Relaxed structures: Bi3SbTe6

Hydrostatic pressure was applied to Bi3SbTe6. The atoms and the lattice relaxed at each pressure.

Bi3SbTe6 (R-3m), relaxed in r2SCAN+rVV10 (VASP):
{"group": "R-3m", "cell": {"a": 4.37, "c": 125.414}, "sites": [["Bi", "6c", 0, 0, 0.2251], ["Bi", "6c", 0, 0, 0.2766], ["Bi", "6c", 0, 0, 0.4743], ["Sb", "6c", 0, 0, 0.0248], ["Te", "6c", 0, 0, 0.0706], ["Te", "6c", 0, 0, 0.1246], ["Te", "6c", 0, 0, 0.1786], ["Te", "6c", 0, 0, 0.3218], ["Te", "6c", 0, 0, 0.3736], ["Te", "6c", 0, 0, 0.4277]]}

Bi3SbTe6 (R-3m), relaxed in rev-vdW-DF2 (VASP):
{"group": "R-3m", "cell": {"a": 4.397, "c": 122.691}, "sites": [["Bi", "6c", 0, 0, 0.2255], ["Bi", "6c", 0, 0, 0.2763], ["Bi", "6c", 0, 0, 0.4746], ["Sb", "6c", 0, 0, 0.0245], ["Te", "6c", 0, 0, 0.0714], ["Te", "6c", 0, 0, 0.1246], ["Te", "6c", 0, 0, 0.1778], ["Te", "6c", 0, 0, 0.3226], ["Te", "6c", 0, 0, 0.3736], ["Te", "6c", 0, 0, 0.4269]]}

Bi3SbTe6 (R-3m), at 2 GPa, relaxed in r2SCAN+rVV10 (VASP):
{"group": "R-3m", "cell": {"a": 4.319, "c": 121.579}, "sites": [["Bi", "6c", 0, 0, 0.2255], ["Bi", "6c", 0, 0, 0.2763], ["Bi", "6c", 0, 0, 0.4746], ["Sb", "6c", 0, 0, 0.0245], ["Te", "6c", 0, 0, 0.0714], ["Te", "6c", 0, 0, 0.1246], ["Te", "6c", 0, 0, 0.1777], ["Te", "6c", 0, 0, 0.3225], ["Te", "6c", 0, 0, 0.3736], ["Te", "6c", 0, 0, 0.4269]]}

Bi3SbTe6 (R-3m), at 2 GPa, relaxed in rev-vdW-DF2 (VASP):
{"group": "R-3m", "cell": {"a": 4.338, "c": 119.99}, "sites": [["Bi", "6c", 0, 0, 0.0251], ["Bi", "6c", 0, 0, 0.224], ["Bi", "6c", 0, 0, 0.2743], ["Sb", "6c", 0, 0, 0.4757], ["Te", "6c", 0, 0, 0.0737], ["Te", "6c", 0, 0, 0.1263], ["Te", "6c", 0, 0, 0.177], ["Te", "6c", 0, 0, 0.3229], ["Te", "6c", 0, 0, 0.3754], ["Te", "6c", 0, 0, 0.4279]]}

Bi3SbTe6 (R-3m), at 4 GPa, relaxed in r2SCAN+rVV10 (VASP):
{"group": "R-3m", "cell": {"a": 4.273, "c": 119.492}, "sites": [["Bi", "6c", 0, 0, 0.2256], ["Bi", "6c", 0, 0, 0.2761], ["Bi", "6c", 0, 0, 0.4748], ["Sb", "6c", 0, 0, 0.0244], ["Te", "6c", 0, 0, 0.0719], ["Te", "6c", 0, 0, 0.1246], ["Te", "6c", 0, 0, 0.1773], ["Te", "6c", 0, 0, 0.3229], ["Te", "6c", 0, 0, 0.3736], ["Te", "6c", 0, 0, 0.4264]]}

Bi3SbTe6 (R-3m), at 4 GPa, relaxed in rev-vdW-DF2 (VASP):
{"group": "R-3m", "cell": {"a": 4.285, "c": 118.521}, "sites": [["Bi", "6c", 0, 0, 0.2258], ["Bi", "6c", 0, 0, 0.2759], ["Bi", "6c", 0, 0, 0.475], ["Sb", "6c", 0, 0, 0.0243], ["Te", "6c", 0, 0, 0.0724], ["Te", "6c", 0, 0, 0.1246], ["Te", "6c", 0, 0, 0.1768], ["Te", "6c", 0, 0, 0.3233], ["Te", "6c", 0, 0, 0.3737], ["Te", "6c", 0, 0, 0.426]]}

Bi3SbTe6 (R-3m), at 6 GPa, relaxed in r2SCAN+rVV10 (VASP):
{"group": "R-3m", "cell": {"a": 4.23, "c": 118.11}, "sites": [["Bi", "6c", 0, 0, 0.0251], ["Bi", "6c", 0, 0, 0.224], ["Bi", "6c", 0, 0, 0.2743], ["Sb", "6c", 0, 0, 0.4757], ["Te", "6c", 0, 0, 0.0739], ["Te", "6c", 0, 0, 0.1264], ["Te", "6c", 0, 0, 0.1768], ["Te", "6c", 0, 0, 0.323], ["Te", "6c", 0, 0, 0.3754], ["Te", "6c", 0, 0, 0.4278]]}

Bi3SbTe6 (R-3m), at 6 GPa, relaxed in rev-vdW-DF2 (VASP):
{"group": "R-3m", "cell": {"a": 4.236, "c": 117.532}, "sites": [["Bi", "6c", 0, 0, 0.2258], ["Bi", "6c", 0, 0, 0.2758], ["Bi", "6c", 0, 0, 0.475], ["Sb", "6c", 0, 0, 0.0242], ["Te", "6c", 0, 0, 0.0726], ["Te", "6c", 0, 0, 0.1246], ["Te", "6c", 0, 0, 0.1766], ["Te", "6c", 0, 0, 0.3235], ["Te", "6c", 0, 0, 0.3737], ["Te", "6c", 0, 0, 0.4258]]}
